Relaxed structures: F-43m BAs(111)B on P63/mmc K3P(0001)

12 cells of BAs(111)B on 4 of K3P(0001), with [11-2] along [11-20]; the film is strained by −3.6% and −3.6% in the plane and +0.9% along its normal. The learned potential PET-MAD placed the film on the substrate, for up to three pairs of terminations. DFT then relaxed up to 6 Å on each side of the interface, with the rest of the substrate held and the rest of the film rigid, and the same atoms of each slab alone.

The interface (96 As, 96 B, 60 K and 20 P atoms), relaxed in r2SCAN+rVV10:
272
Lattice="11.2835 0 0 -5.6418 9.7718 0 0 0 61.44" pbc="T T F"
K 0.009 3.259 6.756
K 5.651 3.259 6.756
K -2.812 8.145 6.756
K 2.83 8.145 6.756
P 2.817 1.619 8.514
P 8.459 1.619 8.514
K -2.812 4.884 8.499
K 2.83 4.884 8.499
P -0.004 6.505 8.514
P 5.638 6.505 8.514
K -5.633 9.77 8.499
K 0.009 9.77 8.499
K -0.001 3.256 10.208
K 5.641 3.256 10.208
K -2.822 8.141 10.208
K 2.82 8.141 10.208
K 2.821 1.629 11.837
K 8.463 1.629 11.837
K 0 6.515 11.837
K 5.642 6.515 11.837
K 0 0 13.521
K 5.642 0 13.521
P 0 3.257 13.521
P 5.642 3.257 13.521
K -2.821 4.886 13.521
K 2.821 4.886 13.521
P -2.821 8.143 13.521
P 2.821 8.143 13.521
K 2.821 1.629 15.204
K 8.463 1.629 15.204
K 0 6.515 15.204
K 5.642 6.515 15.204
K 0 3.257 16.821
K 5.642 3.257 16.821
K -2.821 8.143 16.821
K 2.821 8.143 16.821
K 0 0 18.504
K 5.642 0 18.504
P 2.821 1.629 18.504
P 8.463 1.629 18.504
K -2.821 4.886 18.504
K 2.821 4.886 18.504
P 0 6.515 18.504
P 5.642 6.515 18.504
K 0 3.257 20.188
K 5.642 3.257 20.188
K -2.821 8.143 20.188
K 2.821 8.143 20.188
K 2.821 1.629 21.804
K 8.463 1.629 21.804
K 0 6.515 21.804
K 5.642 6.515 21.804
K 0 0 23.488
K 5.642 0 23.488
P 0 3.257 23.488
P 5.642 3.257 23.488
K -2.821 4.886 23.488
K 2.821 4.886 23.488
P -2.821 8.143 23.488
P 2.821 8.143 23.488
K 2.821 1.629 25.171
K 8.463 1.629 25.171
K 0 6.515 25.171
K 5.642 6.515 25.171
K 5.648 3.242 26.798
K 0.116 3.237 27.12
K -2.865 8.042 27.12
K 2.778 8.209 27.125
P 0.012 6.493 28.157
P 8.14 1.416 28.376
P 2.844 1.983 28.384
P 5.984 6.28 28.373
K -2.281 4.493 29.354
K 2.885 5.473 29.357
K -0.571 9.473 29.367
K 5.657 9.732 29.591
K 5.669 3.208 29.96
K 1.908 3.058 31.717
K 7.438 6.528 31.721
K 2.035 9.768 31.71
As 4.727 1.465 32.601
As -0.929 1.647 32.586
As 7.655 3.235 32.599
As -0.949 4.758 32.567
As 4.648 4.889 32.6
As 1.997 6.444 32.566
As 4.677 8.026 32.586
As -0.944 8.152 32.566
As -3.641 9.685 32.584
B -1.826 3.213 33.594
B 3.788 6.475 33.594
B -1.835 9.705 33.593
B 0.567 0.837 33.783
B 6.215 2.296 33.777
B 4.63 3.178 33.776
B 6.185 4.109 33.78
B 0.553 5.544 33.763
B -1.01 6.453 33.763
B 0.558 7.351 33.768
B 6.191 8.799 33.779
B 4.631 9.719 33.781
As -1.841 3.197 35.633
As 3.798 6.457 35.633
As -1.844 9.71 35.632
As 0.957 1.527 35.69
As 6.602 1.608 35.687
As 3.841 3.19 35.688
As 6.591 4.789 35.689
As 0.953 4.861 35.679
As -1.8 6.454 35.679
As 0.955 8.043 35.68
As 6.594 8.118 35.688
As 3.842 9.713 35.689
B 2.861 1.559 36.37
B 8.505 1.574 36.369
B 0.033 3.195 36.366
B -2.783 4.821 36.362
B 2.86 4.829 36.361
B 5.671 6.455 36.37
B -2.782 8.085 36.365
B 2.859 8.079 36.366
B 0.033 9.711 36.362
B 5.678 3.195 36.516
B 0.036 6.452 36.512
B -5.606 9.709 36.517
As 2.858 1.568 38.47
As 8.5 1.568 38.47
As 0.037 3.197 38.47
As 5.679 3.197 38.47
As -2.784 4.825 38.47
As 2.858 4.825 38.47
As 0.037 6.454 38.47
As 5.679 6.454 38.47
As -2.784 8.083 38.47
As 2.858 8.083 38.47
As -5.605 9.711 38.47
As 0.037 9.711 38.47
B -0.903 1.568 39.192
B 4.739 1.568 39.192
B 1.918 3.197 39.192
B 7.559 3.197 39.192
B -0.903 4.826 39.192
B 4.739 4.826 39.192
B -3.724 6.454 39.192
B 1.918 6.454 39.192
B -0.903 8.083 39.192
B 4.739 8.083 39.192
B -3.724 9.711 39.192
B 1.918 9.711 39.192
As -0.903 1.568 41.254
As 4.739 1.568 41.254
As 1.918 3.197 41.254
As 7.559 3.197 41.254
As -0.903 4.825 41.254
As 4.739 4.825 41.254
As -3.724 6.454 41.254
As 1.918 6.454 41.254
As -0.903 8.083 41.254
As 4.739 8.083 41.254
As -3.724 9.711 41.254
As 1.918 9.711 41.254
B 0.977 1.568 41.976
B 6.619 1.568 41.976
B -1.844 3.197 41.976
B 3.798 3.197 41.976
B 0.977 4.826 41.976
B 6.619 4.826 41.976
B -1.844 6.454 41.976
B 3.798 6.454 41.976
B -4.664 8.083 41.976
B 0.977 8.083 41.976
B -1.844 9.711 41.976
B 3.798 9.711 41.976
As 0.978 1.568 44.038
As 6.619 1.568 44.038
As -1.843 3.197 44.038
As 3.798 3.197 44.038
As 0.977 4.825 44.038
As 6.619 4.825 44.038
As -1.843 6.454 44.038
As 3.798 6.454 44.038
As -4.664 8.083 44.038
As 0.977 8.083 44.038
As -1.843 9.711 44.038
As 3.798 9.711 44.038
B 2.858 1.568 44.76
B 8.5 1.568 44.76
B 0.037 3.197 44.76
B 5.679 3.197 44.76
B -2.784 4.826 44.76
B 2.858 4.826 44.76
B 0.037 6.454 44.76
B 5.679 6.454 44.76
B -2.784 8.083 44.76
B 2.858 8.083 44.76
B -5.605 9.711 44.76
B 0.037 9.711 44.76
As 2.858 1.568 46.822
As 8.5 1.568 46.822
As 0.037 3.197 46.822
As 5.679 3.197 46.822
As -2.784 4.825 46.822
As 2.858 4.825 46.822
As 0.037 6.454 46.822
As 5.679 6.454 46.822
As -2.784 8.083 46.822
As 2.858 8.083 46.822
As -5.605 9.711 46.822
As 0.037 9.711 46.822
B -0.903 1.568 47.544
B 4.739 1.568 47.544
B 1.918 3.197 47.544
B 7.559 3.197 47.544
B -0.903 4.826 47.544
B 4.739 4.826 47.544
B -3.724 6.454 47.544
B 1.918 6.454 47.544
B -0.903 8.083 47.544
B 4.739 8.083 47.544
B -3.724 9.711 47.544
B 1.918 9.711 47.544
As 4.728 1.548 49.616
As -0.915 1.598 49.616
As 1.918 3.201 49.565
As 7.587 3.199 49.616
As -0.914 4.805 49.616
As 4.726 4.855 49.616
As -3.723 6.458 49.565
As 1.945 6.456 49.616
As -0.916 8.113 49.616
As 4.728 8.062 49.616
As -3.697 9.713 49.616
As 1.919 9.716 49.565
B 0.979 1.57 50.247
B 3.801 3.201 50.247
B 6.621 4.827 50.247
B -1.841 6.458 50.247
B 0.979 8.084 50.247
B 3.801 9.716 50.247
B 6.621 1.571 50.251
B 0.979 4.829 50.251
B -4.663 8.086 50.251
B -1.842 3.202 50.482
B 3.8 6.459 50.482
B -1.842 9.716 50.482
As 0.995 1.596 52.303
As 6.634 1.554 52.305
As 3.772 3.205 52.299
As 0.992 4.811 52.305
As 6.637 4.853 52.303
As -1.87 6.463 52.299
As -4.65 8.069 52.305
As 0.995 8.11 52.303
As 3.772 9.72 52.299
B 5.678 3.204 52.651
B 0.036 6.461 52.651
B -5.606 9.719 52.651
As -1.84 3.205 52.868
As 3.802 6.462 52.868
As -1.84 9.72 52.868
B 8.42 1.433 53.216
B 2.778 1.719 53.218
B 0.207 3.203 53.215
B 2.778 4.69 53.216
B -2.864 4.976 53.218
B 5.849 6.46 53.215
B -2.864 7.947 53.216
B 2.778 8.234 53.218
B 0.207 9.717 53.215
As 1.922 3.206 54.674
As -3.72 6.463 54.674
As 1.922 9.721 54.674

The strained slab of F-43m BAs(111)B alone (96 As and 96 B atoms), relaxed in r2SCAN+rVV10:
192
Lattice="11.2835 0 0 -5.6418 9.7718 0 0 0 35.84" pbc="T T F"
As 4.72 1.529 6.8
As 10.357 1.589 6.801
As 7.596 3.184 6.802
As -0.922 4.785 6.799
As 4.715 4.848 6.803
As 1.954 6.441 6.803
As 4.72 8.043 6.797
As -0.928 8.104 6.805
As -3.689 9.699 6.801
B -1.836 3.202 7.839
B 3.806 6.461 7.839
B -1.838 9.718 7.839
B 0.542 0.808 8.115
B 6.185 2.304 8.109
B 4.658 3.185 8.11
B 6.185 4.066 8.115
B 0.543 5.559 8.109
B -0.984 6.44 8.11
B 0.542 7.321 8.117
B 6.184 8.818 8.108
B 4.657 9.699 8.108
As -1.843 3.191 9.901
As 3.8 6.45 9.901
As -1.844 9.706 9.901
As 0.956 1.523 9.996
As 6.598 1.601 9.996
As 3.842 3.193 9.996
As 6.597 4.781 9.997
As 0.956 4.857 9.996
As -1.8 6.448 9.996
As 0.954 8.039 9.997
As -4.685 8.116 9.995
As 3.843 9.706 9.995
B 2.864 1.552 10.667
B 8.505 1.57 10.666
B 0.025 3.189 10.667
B 2.863 4.83 10.666
B 8.505 4.808 10.667
B 5.668 6.448 10.667
B -2.779 8.085 10.666
B 2.863 8.066 10.667
B 0.024 9.705 10.667
B 5.678 3.189 10.829
B 0.036 6.446 10.829
B 5.678 9.704 10.829
As 2.859 1.564 12.775
As 8.5 1.564 12.775
As 0.038 3.192 12.775
As 5.68 3.192 12.775
As -2.783 4.821 12.775
As 2.859 4.821 12.775
As 0.038 6.449 12.775
As 5.68 6.449 12.775
As -2.783 8.078 12.775
As 2.859 8.078 12.775
As -5.604 9.707 12.775
As 0.038 9.707 12.775
B -0.903 1.564 13.497
B 4.739 1.564 13.497
B 1.918 3.192 13.497
B 7.56 3.192 13.497
B -0.903 4.821 13.497
B 4.739 4.821 13.497
B -3.723 6.45 13.497
B 1.918 6.45 13.497
B -0.903 8.079 13.497
B 4.739 8.079 13.497
B -3.723 9.707 13.497
B 1.918 9.707 13.497
As -0.902 1.564 15.559
As 4.739 1.564 15.559
As 1.918 3.192 15.559
As 7.56 3.192 15.559
As -0.903 4.821 15.559
As 4.739 4.821 15.559
As -3.723 6.449 15.559
As 1.918 6.449 15.559
As -0.903 8.078 15.559
As 4.739 8.078 15.559
As -3.723 9.707 15.559
As 1.918 9.707 15.559
B 0.978 1.564 16.281
B 6.62 1.564 16.281
B -1.843 3.192 16.281
B 3.799 3.192 16.281
B 0.978 4.821 16.281
B 6.62 4.821 16.281
B -1.843 6.45 16.281
B 3.799 6.45 16.281
B -4.664 8.079 16.281
B 0.978 8.079 16.281
B -1.843 9.707 16.281
B 3.799 9.707 16.281
As 0.978 1.564 18.343
As 6.62 1.564 18.343
As -1.843 3.192 18.343
As 3.799 3.192 18.343
As 0.978 4.821 18.343
As 6.62 4.821 18.343
As -1.843 6.449 18.343
As 3.799 6.449 18.343
As -4.664 8.078 18.343
As 0.978 8.078 18.343
As -1.843 9.707 18.343
As 3.799 9.707 18.343
B 2.859 1.564 19.065
B 8.5 1.564 19.065
B 0.038 3.192 19.065
B 5.679 3.192 19.065
B -2.783 4.821 19.065
B 2.859 4.821 19.065
B 0.038 6.45 19.065
B 5.679 6.45 19.065
B -2.783 8.079 19.065
B 2.859 8.079 19.065
B -5.604 9.707 19.065
B 0.038 9.707 19.065
As 2.859 1.564 21.127
As 8.5 1.564 21.127
As 0.038 3.192 21.127
As 5.68 3.192 21.127
As -2.783 4.821 21.127
As 2.859 4.821 21.127
As 0.038 6.449 21.127
As 5.68 6.449 21.127
As -2.783 8.078 21.127
As 2.859 8.078 21.127
As -5.604 9.707 21.127
As 0.038 9.707 21.127
B -0.903 1.564 21.849
B 4.739 1.564 21.849
B 1.918 3.192 21.849
B 7.56 3.192 21.849
B -0.903 4.821 21.849
B 4.739 4.821 21.849
B -3.723 6.45 21.849
B 1.918 6.45 21.849
B -0.903 8.079 21.849
B 4.739 8.079 21.849
B -3.723 9.707 21.849
B 1.918 9.707 21.849
As 4.728 1.543 23.921
As -0.915 1.594 23.921
As 1.919 3.196 23.87
As 7.587 3.194 23.921
As -0.914 4.801 23.921
As 4.727 4.851 23.921
As -3.723 6.454 23.87
As 1.946 6.452 23.921
As -0.915 8.108 23.921
As 4.728 8.058 23.921
As -3.696 9.709 23.921
As 1.919 9.711 23.87
B 0.98 1.565 24.552
B 6.621 1.567 24.556
B 3.801 3.197 24.552
B 0.98 4.824 24.556
B 6.622 4.823 24.552
B -1.84 6.454 24.552
B -4.662 8.081 24.556
B 0.98 8.08 24.552
B 3.801 9.711 24.552
B -1.841 3.197 24.787
B 3.801 6.455 24.787
B -1.841 9.712 24.787
As 6.635 1.55 26.61
As 0.996 1.591 26.608
As 3.773 3.201 26.605
As 0.993 4.807 26.61
As 6.637 4.849 26.608
As -1.869 6.458 26.605
As -4.649 8.064 26.61
As 0.996 8.106 26.608
As 3.773 9.715 26.605
B 5.678 3.2 26.956
B 0.037 6.457 26.956
B -5.605 9.714 26.956
As -1.839 3.2 27.173
As 3.803 6.458 27.173
As -1.839 9.715 27.173
B 8.421 1.428 27.521
B 2.779 1.715 27.523
B 0.208 3.198 27.52
B 2.779 4.686 27.521
B -2.863 4.972 27.523
B 5.85 6.456 27.52
B -2.863 7.943 27.521
B 2.779 8.229 27.523
B 0.208 9.713 27.52
As 1.923 3.202 28.979
As -3.719 6.459 28.979
As 1.923 9.716 28.979

The interface (96 As, 96 B, 60 K and 20 P atoms), relaxed in r2SCAN+rVV10:
272
Lattice="11.2835 0 0 -5.6418 9.7718 0 0 0 60.48" pbc="T T F"
K 0.009 3.259 7.129
K 5.651 3.259 7.129
K -2.812 8.145 7.129
K 2.83 8.145 7.129
P 2.817 1.619 8.887
P 8.459 1.619 8.887
K -2.812 4.884 8.871
K 2.83 4.884 8.871
P -0.004 6.505 8.887
P 5.638 6.505 8.887
K -5.633 9.77 8.871
K 0.009 9.77 8.871
K -0.001 3.256 10.58
K 5.641 3.256 10.58
K -2.822 8.141 10.58
K 2.82 8.141 10.58
K 2.821 1.629 12.21
K 8.463 1.629 12.21
K 0 6.515 12.21
K 5.642 6.515 12.21
K 0 0 13.893
K 5.642 0 13.893
P 0 3.257 13.893
P 5.642 3.257 13.893
K -2.821 4.886 13.893
K 2.821 4.886 13.893
P -2.821 8.143 13.893
P 2.821 8.143 13.893
K 2.821 1.629 15.577
K 8.463 1.629 15.577
K 0 6.515 15.577
K 5.642 6.515 15.577
K 0 3.257 17.194
K 5.642 3.257 17.194
K -2.821 8.143 17.194
K 2.821 8.143 17.194
K 0 0 18.877
K 5.642 0 18.877
P 2.821 1.629 18.877
P 8.463 1.629 18.877
K -2.821 4.886 18.877
K 2.821 4.886 18.877
P 0 6.515 18.877
P 5.642 6.515 18.877
K 0 3.257 20.56
K 5.642 3.257 20.56
K -2.821 8.143 20.56
K 2.821 8.143 20.56
K 2.821 1.629 22.177
K 8.463 1.629 22.177
K 0 6.515 22.177
K 5.642 6.515 22.177
K 0 0 23.86
K 5.642 0 23.86
P 0 3.257 23.86
P 5.642 3.257 23.86
K -2.821 4.886 23.86
K 2.821 4.886 23.86
P -2.821 8.143 23.86
P 2.821 8.143 23.86
K 2.821 1.629 25.544
K 8.463 1.629 25.544
K 0 6.515 25.544
K 5.642 6.515 25.544
K -2.817 8.151 27.21
K 0.138 3.328 27.261
K 5.504 3.322 27.264
K 2.818 7.996 27.266
P 2.726 1.617 28.743
P 5.693 6.435 28.741
P 0.03 6.593 28.746
P 8.458 1.615 28.799
K -2.725 4.893 29.19
K 5.622 9.669 29.243
K 5.556 0.07 29.262
K 2.818 4.879 29.999
K -0.144 3.008 30.735
K 5.939 3.284 30.736
K -2.82 8.076 30.723
K 2.67 8.374 30.733
B 0.015 0.034 32.733
B 8.413 4.871 32.72
B 0.028 9.724 32.73
As 3.748 3.285 33.394
As 0.976 4.869 33.394
As 3.734 6.477 33.394
As 3.766 0.003 33.539
As -1.875 6.491 33.548
As 6.565 8.135 33.547
As 6.579 1.609 33.572
As 0.964 1.651 33.59
As 9.392 3.256 33.575
As 6.541 4.883 33.597
As 0.954 8.095 33.593
As 3.77 9.767 33.577
B 8.461 1.62 34.291
B 2.883 1.66 34.272
B 5.582 3.216 34.294
B -0.001 3.314 34.293
B 2.819 4.876 34.274
B 0.003 6.43 34.275
B 5.571 6.54 34.274
B -2.822 8.135 34.273
B 2.876 8.099 34.294
B 0.014 0.007 34.497
B 8.441 4.883 34.493
B 0.003 9.743 34.494
As 2.819 4.877 36.329
As 2.825 1.63 36.356
As 8.46 1.619 36.374
As 5.632 3.248 36.367
As 0.003 3.254 36.367
As 0.004 6.495 36.357
As 5.627 6.506 36.357
As -2.822 8.134 36.363
As 2.823 8.127 36.367
As 8.459 4.879 36.473
As -0.003 9.76 36.473
As 5.643 9.765 36.475
B -0.947 1.64 37.107
B 4.691 1.633 37.111
B 7.505 3.235 37.106
B 1.885 3.258 37.091
B -0.926 4.877 37.111
B 4.688 4.877 37.09
B 1.884 6.494 37.091
B 7.502 6.521 37.102
B -0.947 8.11 37.102
B 4.692 8.121 37.111
B -3.74 9.77 37.102
B 1.897 9.756 37.106
As 4.7 1.619 39.164
As 10.341 1.619 39.164
As 1.879 3.248 39.164
As 7.52 3.248 39.164
As -0.942 4.877 39.164
As 4.7 4.877 39.164
As 1.879 6.505 39.164
As 7.521 6.505 39.164
As -0.942 8.134 39.164
As 4.7 8.134 39.164
As -3.763 9.763 39.164
As 1.879 9.763 39.164
B 0.938 1.62 39.886
B 6.58 1.62 39.886
B 3.759 3.248 39.886
B 9.401 3.248 39.886
B 0.938 4.877 39.886
B 6.58 4.877 39.886
B -1.883 6.506 39.886
B 3.759 6.506 39.886
B 0.938 8.134 39.886
B 6.58 8.134 39.886
B -1.883 9.763 39.886
B 3.759 9.763 39.886
As 0.938 1.619 41.948
As 6.58 1.619 41.948
As 3.759 3.248 41.948
As 9.401 3.248 41.948
As 0.938 4.877 41.948
As 6.58 4.877 41.948
As -1.882 6.505 41.948
As 3.759 6.505 41.948
As 0.938 8.134 41.948
As 6.58 8.134 41.948
As -1.882 9.763 41.948
As 3.759 9.763 41.948
B 2.819 1.62 42.67
B 8.461 1.62 42.67
B -0.002 3.248 42.67
B 5.64 3.248 42.67
B 2.819 4.877 42.67
B 8.461 4.877 42.67
B -0.002 6.506 42.67
B 5.64 6.506 42.67
B -2.823 8.134 42.67
B 2.819 8.134 42.67
B -0.002 9.763 42.67
B 5.64 9.763 42.67
As 2.819 1.619 44.732
As 8.461 1.619 44.732
As -0.002 3.248 44.732
As 5.64 3.248 44.732
As 2.819 4.877 44.732
As 8.461 4.877 44.732
As -0.002 6.505 44.732
As 5.64 6.505 44.732
As -2.823 8.134 44.732
As 2.819 8.134 44.732
As -0.002 9.763 44.732
As 5.64 9.763 44.732
B 4.7 1.62 45.454
B 10.341 1.62 45.454
B 1.879 3.248 45.454
B 7.52 3.248 45.454
B -0.942 4.877 45.454
B 4.7 4.877 45.454
B 1.879 6.506 45.454
B 7.52 6.506 45.454
B -0.942 8.134 45.454
B 4.7 8.134 45.454
B -3.763 9.763 45.454
B 1.879 9.763 45.454
As 4.7 1.619 47.516
As 10.341 1.619 47.516
As 1.879 3.248 47.516
As 7.52 3.248 47.516
As -0.942 4.877 47.516
As 4.7 4.877 47.516
As 1.879 6.505 47.516
As 7.521 6.505 47.516
As -0.942 8.134 47.516
As 4.7 8.134 47.516
As -3.763 9.763 47.516
As 1.879 9.763 47.516
B 0.938 1.62 48.238
B 6.58 1.62 48.238
B 3.759 3.248 48.238
B 9.401 3.248 48.238
B 0.938 4.877 48.238
B 6.58 4.877 48.238
B -1.883 6.506 48.238
B 3.759 6.506 48.238
B 0.938 8.134 48.238
B 6.58 8.134 48.238
B -1.883 9.763 48.238
B 3.759 9.763 48.238
As 0.943 1.624 50.314
As 6.582 1.623 50.284
As 3.765 3.249 50.284
As -1.877 3.256 50.284
As 0.94 4.881 50.284
As 6.585 4.881 50.314
As -1.877 6.506 50.284
As 3.765 6.513 50.284
As 0.943 8.139 50.314
As 6.582 8.138 50.284
As -1.877 9.77 50.284
As 3.765 9.763 50.284
B 5.638 0.006 51.02
B 2.836 1.623 51.02
B 8.466 1.623 50.967
B 5.639 3.242 51.019
B -0.004 3.263 51.02
B -2.806 4.88 51.02
B 2.824 4.881 50.967
B -0.003 6.499 51.019
B 5.638 6.521 51.02
B -2.818 8.138 50.967
B 2.836 8.137 51.02
B 5.639 9.756 51.019
As 8.464 1.627 53.113
As 5.555 3.101 53.149
As 2.822 4.885 53.113
As -0.086 6.358 53.149
As -2.819 8.142 53.113
As 5.555 9.615 53.149
As 5.557 0.146 53.152
As 2.988 1.626 53.153
As -0.084 3.404 53.152
As -2.654 4.883 53.153
As 5.557 6.661 53.152
As 2.988 8.14 53.153
B 1.846 0.052 53.348
B -0.873 1.624 53.347
B 1.848 3.201 53.349
B 7.487 3.309 53.348
B 4.769 4.881 53.347
B 7.49 6.458 53.349
B 1.846 6.566 53.348
B -0.873 8.138 53.347
B 1.848 9.715 53.349

The strained slab of F-43m BAs(111)B alone (96 As and 96 B atoms), relaxed in r2SCAN+rVV10:
192
Lattice="11.2835 0 0 -5.6418 9.7718 0 0 0 33.6" pbc="T T F"
B 0.021 0.036 6.559
B 8.408 4.879 6.561
B 0.022 9.72 6.56
As 3.736 3.289 7.059
As 0.981 4.879 7.059
As 3.735 6.468 7.058
As 0.944 1.635 7.319
As 6.559 1.589 7.293
As 9.381 3.284 7.295
As 6.563 4.879 7.321
As -1.903 6.475 7.293
As 0.945 8.122 7.321
As 6.559 8.168 7.294
As -1.846 9.765 7.295
As 3.795 9.764 7.294
B 8.459 1.621 7.984
B 2.883 1.668 7.969
B 5.566 3.216 7.97
B 0.004 3.331 7.969
B 2.818 4.879 7.976
B 0.003 6.427 7.97
B 5.565 6.542 7.969
B -2.825 8.136 7.984
B 2.884 8.09 7.969
B 0.005 0.008 8.29
B 8.442 4.88 8.291
B 0.006 9.75 8.291
As 2.817 4.879 10.032
As 2.821 1.627 10.069
As 8.459 1.621 10.092
As 5.63 3.249 10.069
As -0.001 3.257 10.069
As -0.001 6.5 10.069
As 5.631 6.508 10.069
As -2.825 8.136 10.092
As 2.822 8.13 10.069
As 8.456 4.879 10.242
As -0.002 9.762 10.242
As 5.639 9.767 10.241
B 1.905 0.001 10.836
B -0.951 1.65 10.836
B 4.685 1.643 10.837
B 7.497 3.23 10.836
B 1.883 3.261 10.803
B -0.919 4.879 10.837
B 4.685 4.879 10.803
B 1.883 6.497 10.803
B 7.497 6.528 10.837
B -0.951 8.108 10.836
B 4.685 8.115 10.837
B 1.905 9.756 10.837
As 4.697 1.621 12.891
As 10.339 1.621 12.891
As 1.876 3.25 12.891
As 7.518 3.25 12.891
As -0.944 4.879 12.891
As 4.697 4.879 12.891
As 1.876 6.507 12.891
As 7.518 6.507 12.891
As -0.944 8.136 12.891
As 4.697 8.136 12.891
As -3.765 9.765 12.891
As 1.876 9.765 12.891
B 0.936 1.622 13.613
B 6.578 1.622 13.613
B 3.757 3.25 13.613
B 9.399 3.25 13.613
B 0.936 4.879 13.613
B 6.578 4.879 13.613
B -1.885 6.508 13.613
B 3.757 6.508 13.613
B 0.936 8.136 13.613
B 6.578 8.136 13.613
B -1.885 9.765 13.613
B 3.757 9.765 13.613
As 0.936 1.621 15.675
As 6.578 1.621 15.675
As 3.757 3.25 15.675
As 9.399 3.25 15.675
As 0.936 4.879 15.675
As 6.578 4.879 15.675
As -1.885 6.507 15.675
As 3.757 6.507 15.675
As 0.936 8.136 15.675
As 6.578 8.136 15.675
As -1.885 9.765 15.675
As 3.757 9.765 15.675
B 2.817 1.622 16.397
B 8.458 1.622 16.397
B -0.004 3.25 16.397
B 5.638 3.25 16.397
B 2.817 4.879 16.397
B 8.459 4.879 16.397
B -0.004 6.508 16.397
B 5.638 6.508 16.397
B -2.825 8.136 16.397
B 2.817 8.136 16.397
B -0.004 9.765 16.397
B 5.638 9.765 16.397
As 2.817 1.621 18.459
As 8.459 1.621 18.459
As -0.004 3.25 18.459
As 5.638 3.25 18.459
As 2.817 4.879 18.459
As 8.459 4.879 18.459
As -0.004 6.507 18.459
As 5.638 6.507 18.459
As -2.825 8.136 18.459
As 2.817 8.136 18.459
As -0.004 9.765 18.459
As 5.638 9.765 18.459
B 4.697 1.622 19.181
B 10.339 1.622 19.181
B 1.876 3.25 19.181
B 7.518 3.25 19.181
B -0.945 4.879 19.181
B 4.697 4.879 19.181
B 1.876 6.508 19.181
B 7.518 6.508 19.181
B -0.945 8.136 19.181
B 4.697 8.136 19.181
B -3.765 9.765 19.181
B 1.876 9.765 19.181
As 4.697 1.621 21.243
As 10.339 1.621 21.243
As 1.876 3.25 21.243
As 7.518 3.25 21.243
As -0.944 4.879 21.243
As 4.697 4.879 21.243
As 1.876 6.507 21.243
As 7.518 6.507 21.243
As -0.944 8.136 21.243
As 4.697 8.136 21.243
As -3.765 9.765 21.243
As 1.876 9.765 21.243
B 0.936 1.622 21.965
B 6.578 1.622 21.965
B 3.757 3.25 21.965
B 9.399 3.25 21.965
B 0.936 4.879 21.965
B 6.578 4.879 21.965
B -1.885 6.508 21.965
B 3.757 6.508 21.965
B 0.936 8.136 21.965
B 6.578 8.136 21.965
B -1.885 9.765 21.965
B 3.757 9.765 21.965
As 3.763 0 24.011
As 0.941 1.626 24.041
As 6.579 1.625 24.011
As -1.879 3.257 24.011
As 3.763 3.251 24.011
As 0.938 4.883 24.011
As 6.583 4.883 24.041
As -1.879 6.508 24.011
As 3.763 6.515 24.011
As 0.941 8.14 24.041
As 6.579 8.14 24.011
As 3.763 9.765 24.011
B 5.636 0.008 24.747
B 2.834 1.625 24.747
B 8.463 1.625 24.694
B 5.637 3.244 24.746
B -0.006 3.265 24.747
B -2.808 4.882 24.747
B 2.822 4.883 24.694
B -0.005 6.501 24.746
B 5.636 6.522 24.747
B -2.82 8.14 24.694
B 2.834 8.139 24.747
B 5.637 9.758 24.746
As 8.462 1.629 26.84
As 2.82 4.887 26.84
As -2.822 8.144 26.84
As 5.555 0.148 26.879
As 2.986 1.627 26.88
As 5.553 3.103 26.876
As -0.087 3.405 26.879
As -2.656 4.885 26.88
As -0.089 6.36 26.876
As 5.555 6.663 26.879
As 2.986 8.142 26.88
As 5.553 9.617 26.876
B 1.843 0.054 27.075
B -0.875 1.626 27.074
B 1.846 3.202 27.076
B 7.485 3.311 27.075
B 4.767 4.883 27.074
B 7.487 6.46 27.076
B 1.843 6.568 27.075
B -0.875 8.14 27.074
B 1.846 9.717 27.076
